Relaxed surfaces of CdHgTl2O4 (P4/mmm)

Miller indices refer to the conventional cell with roughly a = 4.9 Å, c = 4.9 Å. A slab's termination, or an adsorbate's site, needn't be the most stable one. Unless it was free, the lattice is the bulk crystal's, which may come from another functional.

A (201) slab (5 Cd, 5 Hg, 20 O and 10 Tl atoms), relaxed in r2SCAN with the first 12 atoms held:
40
Lattice="4.9954 0 0 0 10.7944 0 0 0 25.4708" pbc="T T F"
O 0 3.085 11.628
Hg 2.498 3.085 11.628
Cd 0 8.483 11.628
O 2.498 8.483 11.628
Tl 0 5.206 12.735
O 2.498 5.206 12.735
O 0 10.603 12.735
Tl 2.498 10.603 12.735
Cd 0 1.929 13.842
O 2.498 1.929 13.842
O 0 7.327 13.842
Hg 2.498 7.327 13.842
O 2.498 0.273 7.539
Tl 2.498 2.666 7.553
Cd 0 0.239 7.657
Tl 0 7.552 7.944
O 0 2.155 8.709
O 2.498 7.476 8.74
Hg 2.498 9.626 9.239
Cd 0 4.153 9.612
O 0 9.767 9.58
O 2.498 4.313 9.704
Tl 2.498 6.36 10.552
Tl 0 0.978 10.65
O 0 6.213 10.732
O 2.498 0.829 10.853
O 0 4.102 14.604
O 2.498 9.666 14.737
Tl 2.498 3.918 15.001
Tl 0 9.365 15.113
O 0 0.647 15.647
O 2.498 5.972 15.718
Hg 2.498 0.732 16.024
Cd 0 5.996 16.109
O 2.498 2.701 16.847
O 0 8.076 16.776
Tl 2.498 7.967 17.682
Tl 0 2.398 18.035
O 0 4.813 17.974
Hg 2.498 4.851 18.208

A (212) slab (7 Cd, 7 Hg, 28 O and 14 Tl atoms), relaxed in r2SCAN with the first 24 atoms held:
56
Lattice="6.917 0 0 3.3094 10.5715 0 0 0 26.6457" pbc="T T F"
Tl 1.953 0.666 11.282
Hg 5.412 0.666 11.282
O 3.608 5.952 11.282
O 7.066 5.952 11.282
O 1.953 3.027 12.098
O 5.412 3.027 12.098
Cd 3.608 8.313 12.098
Tl 7.066 8.313 12.098
O 0.298 0.102 12.915
O 3.757 0.102 12.915
Tl 1.953 5.388 12.915
Hg 5.412 5.388 12.915
Tl 3.757 2.462 13.731
Cd 7.215 2.462 13.731
O 5.412 7.748 13.731
O 8.87 7.748 13.731
O 3.757 4.823 14.547
O 7.215 4.823 14.547
Hg 5.412 10.109 14.547
Tl 8.87 10.109 14.547
O 2.102 1.898 15.364
O 5.561 1.898 15.364
Tl 3.757 7.183 15.364
Cd 7.215 7.183 15.364
Hg 1.022 2.629 7.093
Tl 4.457 2.052 7.457
O 8.378 10.351 7.758
Tl 3.644 10.11 8.111
Cd 7.012 9.644 9.119
O 5.345 3.999 9.165
O 1.872 4.487 9.223
Tl 5.283 6.341 9.19
Hg 8.793 6.522 9.679
O 3.587 1.277 10.005
O 7.158 1.303 10.077
Tl 7.082 3.569 10.335
Cd 3.608 3.593 10.429
O 8.725 8.484 10.526
O 5.501 9.061 10.712
O 3.669 9.382 15.793
O 7.22 9.548 15.793
Tl 5.448 4.227 16.167
Hg 1.959 4.198 16.325
O 5.482 6.439 16.646
O 8.959 6.558 16.655
Cd 3.677 1.236 16.801
Tl 6.964 1.372 17.435
O 7.06 3.511 17.476
O 3.808 4.092 17.634
O 5.106 0.627 18.197
Cd 3.676 6.148 18.246
Tl 4.961 9.71 18.19
Hg 8.555 8.887 18.563
Tl 6.97 6.123 18.782
O 6.528 8.468 18.804
O 3.56 8.148 18.929
